Relaxed point defects in HfZnSiO4F2 (Pna21)

Each is one defect in a periodic cell, named by the atoms that it adds and removes. Nearby atoms may have rearranged, and its site needn't be the most stable one. Unless it was free, the lattice is the bulk crystal's, which may come from another functional.

One interstitial Ru atom (F16Hf8O32RuSi8Zn8, charge +2), loosely relaxed in r2SCAN:
73
Lattice="0 -9.8493 0 0 -4.9246 -9.0996 9.5079 -4.9246 0" pbc="T T T"
F 7.119 -10.188 -8.579
F 2.42 -6.979 -8.551
F 2.507 -11.983 -8.516
F 7.252 -15.122 -8.418
Hf 1.174 -5.418 -8.389
Hf 5.959 -16.795 -8.321
Hf 6.013 -11.796 -8.348
Hf 1.293 -10.407 -8.313
O 9.362 -18.647 -8.135
O 4.684 -13.469 -8.085
O 0.009 -8.807 -8.127
O 4.674 -8.47 -8.113
O 2.358 -14.492 -6.859
O 7.455 -12.478 -6.935
O 0.245 -11.433 -6.871
O 4.997 -10.791 -6.863
O 2.571 -9.675 -6.893
O 7.281 -7.569 -6.872
O 0.284 -6.462 -6.876
Si 8.905 -17.767 -6.817
O 4.835 -15.71 -6.823
Si 3.917 -14.266 -6.802
Ru 6.246 -14.168 -6.833
Si 9.073 -12.837 -6.828
Si 4.167 -9.362 -6.82
O 9.382 -13.677 -5.459
O 4.634 -13.485 -5.507
O 4.577 -8.542 -5.456
O 9.291 -8.736 -5.448
F 7.212 -15.177 -5.28
Zn 1.179 -10.443 -5.328
Zn 5.957 -7.062 -5.261
Zn 1.097 -5.447 -5.309
F 2.463 -11.985 -5.202
Zn 5.821 -11.564 -5.219
F 7.057 -10.075 -5.154
F 2.352 -7.015 -5.193
F 7.096 -12.691 -4.171
F 2.381 -9.543 -4.013
F 2.414 -4.61 -4.041
F 7.214 -7.632 -3.896
Hf 8.307 -14.238 -3.765
Hf 3.466 -7.894 -3.808
Hf 3.486 -12.827 -3.713
Hf 8.262 -9.325 -3.741
O 0.092 -10.902 -3.603
O 4.848 -6.36 -3.603
O 0.072 -5.962 -3.569
O 4.831 -11.281 -3.513
O 2.191 -12.104 -2.362
O 2.175 -7.19 -2.373
O 6.947 -5.105 -2.41
O 9.245 -13.192 -2.329
O 6.944 -10.042 -2.338
O 4.503 -8.936 -2.337
O 9.303 -8.293 -2.309
Si 0.573 -6.846 -2.278
Si 5.344 -5.467 -2.306
O 4.512 -4.044 -2.305
Si 0.576 -1.93 -2.302
Si 5.334 -10.347 -2.241
O 0.161 -1.083 -0.956
O 4.95 -11.169 -0.862
Zn 3.565 -7.848 -0.892
O 4.967 -6.312 -0.934
O 0.2 -6.041 -0.898
Zn 8.309 -14.222 -0.8
Zn 8.455 -9.311 -0.773
Zn 3.582 -2.993 -0.761
F 7.149 -12.63 -0.584
F 7.152 -7.836 -0.569
F 2.421 -4.578 -0.594
F 2.439 -9.446 -0.537

One interstitial Ru atom (F16Hf8O32RuSi8Zn8, charge +4, atomic moments summing to 1.9 μB), loosely relaxed in r2SCAN:
73
Lattice="0 -9.8493 0 0 -4.9246 -9.0996 9.5079 -4.9246 0" pbc="T T T"
F 7.186 -10.011 -8.584
F 2.51 -12.008 -8.468
Hf 6.052 -11.578 -8.496
F 2.384 -7.082 -8.545
Hf 1.27 -5.439 -8.352
Hf 5.958 -16.892 -8.331
F 7.069 -15.087 -8.275
Hf 1.287 -10.427 -8.339
O 9.408 -13.819 -8.16
O 5.002 -13.381 -8.195
O 9.453 -18.655 -8.085
O 4.665 -8.525 -8.097
O 0.119 -6.545 -6.968
Si 8.917 -12.928 -6.887
O 7.248 -12.595 -6.928
O 0.227 -11.415 -6.875
O 5.011 -10.816 -6.867
O 2.54 -9.68 -6.894
O 7.3 -7.604 -6.876
Si 8.938 -17.76 -6.809
Ru 5.894 -14.177 -6.828
Si 4.134 -9.411 -6.798
O 2.305 -4.859 -6.703
O 4.795 -15.832 -6.646
Si 3.529 -5.228 -5.713
O 9.277 -13.708 -5.503
O 4.567 -13.748 -5.4
Zn 1.116 -10.457 -5.351
O 9.286 -8.681 -5.397
O 4.573 -8.632 -5.412
Zn 0.743 -5.531 -5.431
F 6.99 -15.099 -5.335
Zn 5.956 -11.47 -5.274
Zn 6.064 -7.262 -5.29
F 2.792 -6.753 -5.276
F 2.485 -11.953 -5.215
F 7.073 -9.932 -5.08
F 2.662 -4.678 -4.259
F 7.079 -12.644 -4.19
F 2.287 -9.445 -4.086
Hf 8.249 -14.244 -3.785
F 7.191 -7.586 -3.775
Hf 3.533 -12.644 -3.703
Hf 3.564 -8.016 -3.695
O 4.792 -6.313 -3.708
O 0.057 -10.89 -3.608
Hf 8.32 -9.236 -3.647
O 0.141 -5.914 -3.602
O 4.909 -11.195 -3.534
O 6.889 -5.074 -2.463
O 9.242 -13.167 -2.405
O 2.198 -12.054 -2.385
O 2.209 -7.215 -2.413
Si 5.298 -5.419 -2.398
O 4.461 -4.003 -2.357
O 4.586 -8.938 -2.256
Si 0.608 -6.846 -2.316
Si 0.578 -1.87 -2.285
Si 5.418 -10.363 -2.183
O 7.022 -10.032 -2.24
O 9.349 -8.257 -2.243
O 4.932 -6.274 -1.018
O 0.207 -1 -0.952
O 4.975 -11.231 -0.863
O 0.214 -6.067 -0.933
Zn 8.49 -14.114 -0.786
Zn 3.574 -7.863 -0.789
Zn 3.556 -3.046 -0.764
Zn 8.393 -9.346 -0.743
F 7.234 -12.573 -0.56
F 2.434 -4.636 -0.622
F 2.54 -9.497 -0.499
F 7.284 -7.683 -0.541

One interstitial Ru atom (F16Hf8O32RuSi8Zn8), loosely relaxed in r2SCAN:
73
Lattice="0 -9.8493 0 0 -4.9246 -9.0996 9.5079 -4.9246 0" pbc="T T T"
F 1.806 -12.483 -8.583
F 7.041 -10.107 -8.609
F 7.151 -15.072 -8.543
F 2.396 -7.054 -8.526
Hf 6.044 -16.701 -8.353
Hf 5.976 -11.758 -8.42
Hf 1.28 -10.461 -8.405
Hf 1.302 -5.382 -8.34
O 9.33 -18.742 -8.069
O 9.491 -13.769 -8.128
O 4.721 -8.434 -8.14
O 4.645 -13.392 -8.016
Ru 3.462 -11.681 -7.557
O 5.018 -15.71 -6.871
Si 8.958 -12.83 -6.88
O 7.345 -12.486 -6.949
O 0.218 -11.418 -6.867
O 2.681 -9.783 -6.915
O 7.306 -7.573 -6.891
O 0.282 -6.489 -6.919
Si 8.908 -17.777 -6.808
O 2.576 -14.634 -6.829
Si 4.268 -9.269 -6.82
Si 4.182 -14.314 -6.728
O 5.102 -10.722 -6.715
O 9.355 -13.647 -5.496
O 4.595 -8.429 -5.474
O 4.619 -13.479 -5.376
O 9.319 -8.73 -5.435
Zn 5.986 -6.832 -5.35
Zn 6.042 -11.879 -5.314
Zn 1.111 -10.399 -5.342
Zn 1.138 -5.439 -5.341
F 7.139 -15.065 -5.186
F 2.318 -7.036 -5.151
F 2.313 -11.976 -5.119
F 7.113 -10.184 -5.135
F 2.389 -9.484 -4.088
F 7.156 -7.682 -3.985
F 2.368 -4.577 -3.987
F 7.225 -12.58 -3.938
Hf 8.328 -14.242 -3.805
Hf 3.527 -7.862 -3.803
Hf 3.512 -12.804 -3.743
Hf 8.255 -9.331 -3.747
O 4.851 -6.279 -3.693
O 4.85 -11.264 -3.577
O 0.11 -10.89 -3.571
O 0.084 -5.971 -3.602
O 6.937 -10.021 -2.355
O 4.509 -8.928 -2.357
O 2.208 -7.154 -2.367
Si 5.394 -5.415 -2.396
O 6.991 -5.063 -2.437
O 9.332 -13.226 -2.327
O 2.209 -12.089 -2.334
Si 5.33 -10.355 -2.29
O 9.288 -8.268 -2.31
Si 0.587 -6.853 -2.315
O 4.54 -4.012 -2.325
Si 0.602 -1.922 -2.268
O 5.092 -6.333 -1.108
O 0.168 -6.021 -0.966
O 4.962 -11.203 -0.922
Zn 3.553 -7.735 -0.864
O 0.212 -1.067 -0.917
Zn 8.366 -14.242 -0.789
Zn 8.412 -9.294 -0.752
Zn 3.603 -2.975 -0.771
F 2.341 -4.51 -0.66
F 7.234 -12.617 -0.61
F 2.584 -9.574 -0.592
F 7.172 -7.777 -0.606

One interstitial Ru atom (F16Hf8O32RuSi8Zn8, charge -2), loosely relaxed in r2SCAN:
73
Lattice="0 -9.8493 0 0 -4.9246 -9.0996 9.5079 -4.9246 0" pbc="T T T"
F 7.127 -15.128 -8.63
F 2.54 -11.855 -8.555
F 7.117 -10.176 -8.502
O 9.344 -18.476 -8.382
Hf 6.072 -16.793 -8.392
Hf 1.308 -10.287 -8.385
F 2.406 -6.864 -8.426
Hf 5.985 -11.795 -8.346
O 9.326 -13.832 -8.249
O 4.747 -13.386 -8.132
O 4.677 -8.414 -8.143
Hf 1.189 -5.23 -7.978
O 0.044 -6.681 -7.075
O 7.384 -17.471 -7.04
Si 8.78 -13.009 -6.959
O 0.248 -11.234 -6.989
Si 9.077 -17.7 -6.886
O 5.168 -15.699 -6.871
O 7.188 -12.664 -6.939
O 4.996 -10.723 -6.871
O 2.576 -9.569 -6.944
O 2.798 -14.556 -6.792
Si 4.383 -14.271 -6.791
Si 4.175 -9.293 -6.85
Ru 1.201 -3.917 -5.653
O 9.241 -13.707 -5.524
O 4.594 -8.487 -5.479
O 4.705 -13.412 -5.425
Zn 6.104 -7.063 -5.434
Zn 5.912 -11.694 -5.293
Zn 1.085 -10.395 -5.327
Zn 0.625 -6.148 -5.256
F 2.564 -11.741 -5.211
F 7.301 -10.253 -5.241
F 2.323 -7.146 -5.189
F 7.149 -15.282 -5.096
O 8.972 -7.829 -5.128
F 2.355 -9.473 -4.054
F 7.136 -12.671 -4.029
Hf 8.438 -9.247 -3.876
F 6.82 -7.966 -3.857
Hf 3.508 -12.881 -3.779
Hf 3.537 -7.864 -3.781
F 2.521 -4.72 -3.756
Hf 8.239 -14.299 -3.747
O 4.868 -11.265 -3.579
O 4.792 -6.299 -3.557
O 0.132 -10.816 -3.472
O 9.465 -11.045 -3.425
O 2.221 -12.061 -2.369
O 6.993 -10.07 -2.36
O 6.932 -5.165 -2.361
O 9.28 -13.312 -2.297
Si 5.392 -10.367 -2.301
O 4.512 -8.963 -2.335
O 9.316 -8.256 -2.289
O 2.187 -7.267 -2.344
Si 5.306 -5.422 -2.274
O 4.578 -3.955 -2.285
Si 0.576 -6.973 -2.198
Si 0.609 -1.885 -2.18
O 4.948 -11.162 -0.924
Zn 8.309 -9.385 -0.906
O 4.918 -6.274 -0.915
O 0.24 -6.094 -0.874
Zn 8.372 -14.352 -0.787
F 7.084 -12.742 -0.755
Zn 3.612 -7.994 -0.779
Zn 3.504 -2.747 -0.767
O 0.22 -1.107 -0.813
F 2.397 -4.391 -0.664
F 7.167 -7.712 -0.61
F 2.338 -9.412 -0.406

One interstitial Ru atom (F16Hf8O32RuSi8Zn8, charge -1, atomic moments summing to 1 μB), loosely relaxed in r2SCAN:
73
Lattice="0 -9.8493 0 0 -4.9246 -9.0996 9.5079 -4.9246 0" pbc="T T T"
F 7.118 -15.123 -8.613
F 2.495 -11.915 -8.541
F 7.126 -10.144 -8.502
F 2.399 -6.948 -8.461
Hf 6.071 -16.794 -8.383
Hf 6.005 -11.769 -8.355
Hf 1.309 -10.313 -8.373
O 9.363 -18.517 -8.306
O 9.338 -13.845 -8.217
O 4.779 -13.37 -8.165
O 4.686 -8.423 -8.137
Hf 1.209 -5.327 -8.1
O 0.056 -6.68 -7.067
O 7.375 -7.611 -6.998
Si 9.049 -17.699 -6.851
O 5.146 -15.695 -6.879
O 2.8 -14.524 -6.945
Si 8.781 -13.008 -6.939
O 7.191 -12.652 -6.929
O 0.249 -11.259 -6.949
O 5.008 -10.728 -6.863
O 2.58 -9.591 -6.939
Si 4.401 -14.251 -6.836
Si 4.18 -9.3 -6.842
Ru 1.352 -3.907 -5.737
O 9.247 -13.692 -5.504
O 4.586 -8.485 -5.471
O 4.67 -13.415 -5.448
Zn 6.048 -7.022 -5.422
Zn 5.922 -11.706 -5.305
Zn 1.102 -10.348 -5.323
Zn 0.638 -6.115 -5.275
F 2.535 -11.736 -5.166
F 7.335 -10.263 -5.243
F 2.334 -7.103 -5.193
F 7.156 -15.281 -5.1
O 9.041 -7.984 -5.121
F 7.121 -12.676 -4.023
F 2.343 -9.451 -4.038
F 6.819 -7.93 -3.853
Hf 3.525 -12.865 -3.766
Hf 8.333 -9.27 -3.787
Hf 3.528 -7.854 -3.776
Hf 8.235 -14.299 -3.742
F 2.416 -4.644 -3.7
O 4.87 -11.26 -3.578
O 4.785 -6.281 -3.569
O 9.458 -11.012 -3.453
O 0.117 -10.836 -3.489
O 2.224 -12.06 -2.363
O 2.179 -7.233 -2.352
O 9.278 -13.292 -2.3
Si 5.361 -10.365 -2.286
O 6.967 -10.049 -2.348
O 4.503 -8.954 -2.332
O 9.312 -8.266 -2.291
Si 5.311 -5.424 -2.275
O 6.935 -5.161 -2.349
O 4.579 -3.957 -2.285
Si 0.57 -6.949 -2.209
Si 0.612 -1.894 -2.2
O 4.943 -11.172 -0.915
Zn 8.321 -9.37 -0.851
O 4.919 -6.275 -0.918
O 0.218 -6.081 -0.88
Zn 8.372 -14.309 -0.778
Zn 3.606 -7.984 -0.777
Zn 3.542 -2.818 -0.778
O 0.21 -1.109 -0.829
F 7.114 -12.71 -0.741
F 2.407 -4.446 -0.656
F 7.202 -7.691 -0.603
F 2.341 -9.453 -0.498

One interstitial Ru atom (F16Hf8O32RuSi8Zn8, charge +1, atomic moments summing to 0.9 μB), loosely relaxed in r2SCAN:
73
Lattice="0 -9.8493 0 0 -4.9246 -9.0996 9.5079 -4.9246 0" pbc="T T T"
F 1.942 -12.315 -8.762
F 7.102 -15.005 -8.563
F 7.075 -10.093 -8.583
F 2.363 -7.136 -8.53
Hf 6.075 -16.693 -8.358
Hf 1.204 -10.364 -8.399
Hf 6.062 -11.754 -8.348
Hf 1.279 -5.463 -8.32
O 9.414 -18.715 -8.088
O 9.433 -13.744 -8.12
O 4.593 -13.325 -8.082
O 4.75 -8.413 -8.149
Ru 3.473 -11.582 -7.554
O 7.355 -17.393 -6.91
O 5.031 -15.678 -6.903
O 2.575 -14.62 -6.875
O 7.325 -12.503 -6.905
O 0.284 -11.424 -6.879
O 2.684 -9.702 -6.941
O 0.248 -6.507 -6.881
Si 8.951 -17.772 -6.822
Si 4.176 -14.3 -6.78
Si 8.936 -12.853 -6.822
Si 4.277 -9.206 -6.814
O 5.115 -10.665 -6.698
O 9.321 -13.689 -5.46
O 4.614 -8.374 -5.474
O 4.6 -13.445 -5.442
O 9.347 -8.726 -5.446
Zn 6.019 -11.857 -5.264
Zn 1.092 -10.422 -5.299
Zn 5.968 -6.816 -5.333
Zn 1.126 -5.454 -5.334
F 2.432 -11.928 -5.215
F 7.138 -10.198 -5.155
F 2.321 -7.042 -5.192
F 7.072 -15.042 -5.147
F 2.403 -9.509 -4.103
F 7.173 -7.673 -4.009
F 2.377 -4.587 -4.029
F 7.209 -12.599 -3.91
Hf 3.516 -12.831 -3.754
Hf 8.266 -9.323 -3.772
Hf 3.493 -7.858 -3.814
Hf 8.269 -14.276 -3.747
O 4.867 -11.299 -3.586
O 0.096 -10.903 -3.568
O 4.837 -6.322 -3.602
O 0.082 -5.971 -3.599
O 2.201 -12.115 -2.366
O 6.945 -10.019 -2.366
O 4.509 -8.97 -2.397
O 2.192 -7.181 -2.377
O 6.947 -5.122 -2.35
O 9.309 -13.224 -2.317
Si 5.346 -10.386 -2.306
O 9.284 -8.283 -2.311
Si 0.576 -6.853 -2.307
Si 5.34 -5.459 -2.296
O 4.521 -4.031 -2.311
Si 0.595 -1.938 -2.269
O 4.943 -6.344 -0.961
O 0.155 -5.988 -0.967
O 4.97 -11.212 -0.931
Zn 3.588 -7.969 -0.923
O 0.21 -1.091 -0.913
Zn 8.403 -14.222 -0.767
Zn 8.343 -9.302 -0.809
Zn 3.615 -2.977 -0.778
F 7.269 -12.593 -0.612
F 2.556 -9.642 -0.577
F 7.19 -7.695 -0.612
F 2.452 -4.616 -0.617

One interstitial Ru atom (F16Hf8O32RuSi8Zn8, charge +3, atomic moments summing to 1 μB), loosely relaxed in r2SCAN:
73
Lattice="0 -9.8493 0 0 -4.9246 -9.0996 9.5079 -4.9246 0" pbc="T T T"
F 7.116 -10.124 -8.577
F 2.557 -11.975 -8.499
F 2.411 -7.009 -8.532
Hf 5.978 -16.887 -8.365
Hf 5.974 -11.691 -8.412
Hf 1.186 -5.435 -8.388
F 7.191 -15.132 -8.281
Hf 1.29 -10.422 -8.318
O 9.5 -13.751 -8.153
O 9.387 -18.654 -8.132
O 4.656 -8.493 -8.126
O 4.771 -13.414 -8.007
O 7.418 -12.546 -6.983
O 4.921 -15.666 -6.869
O 2.375 -14.511 -6.861
Si 9.076 -12.859 -6.852
O 0.248 -11.442 -6.867
O 4.985 -10.784 -6.857
O 2.545 -9.665 -6.89
O 7.288 -7.609 -6.879
O 0.247 -6.47 -6.888
Si 8.922 -17.782 -6.811
Si 3.921 -14.256 -6.816
Si 4.135 -9.362 -6.819
Ru 6.263 -14.151 -6.718
O 9.357 -13.691 -5.479
O 4.659 -13.531 -5.492
O 4.572 -8.545 -5.465
O 9.302 -8.738 -5.435
F 7.214 -15.231 -5.263
Zn 1.178 -10.459 -5.322
Zn 6.006 -7.151 -5.269
Zn 1.081 -5.463 -5.309
F 2.528 -11.96 -5.237
Zn 5.773 -11.468 -5.177
F 7.07 -10.055 -5.155
F 2.356 -7.006 -5.211
F 7.06 -12.724 -4.259
F 2.392 -4.586 -4.055
F 2.37 -9.527 -4.016
F 7.213 -7.636 -3.85
Hf 8.315 -14.231 -3.761
Hf 3.464 -7.884 -3.823
Hf 3.465 -12.815 -3.703
Hf 8.277 -9.321 -3.724
O 0.085 -10.907 -3.606
O 4.854 -6.353 -3.636
O 0.065 -5.969 -3.572
O 4.819 -11.265 -3.488
O 2.182 -12.099 -2.355
O 2.176 -7.172 -2.38
Si 5.345 -5.447 -2.351
O 6.948 -5.09 -2.421
O 9.26 -13.194 -2.339
O 6.947 -10.038 -2.312
O 4.502 -8.917 -2.329
O 9.297 -8.296 -2.284
Si 0.571 -6.841 -2.28
O 4.51 -4.03 -2.32
Si 0.564 -1.931 -2.298
Si 5.33 -10.33 -2.217
O 4.954 -6.281 -0.965
O 0.162 -1.073 -0.955
Zn 3.51 -7.815 -0.942
O 0.187 -6.054 -0.894
Zn 8.366 -14.216 -0.807
O 4.957 -11.172 -0.845
Zn 8.417 -9.335 -0.765
Zn 3.543 -2.997 -0.777
F 7.208 -12.606 -0.626
F 2.423 -4.603 -0.601
F 2.489 -9.456 -0.497
F 7.115 -7.856 -0.524
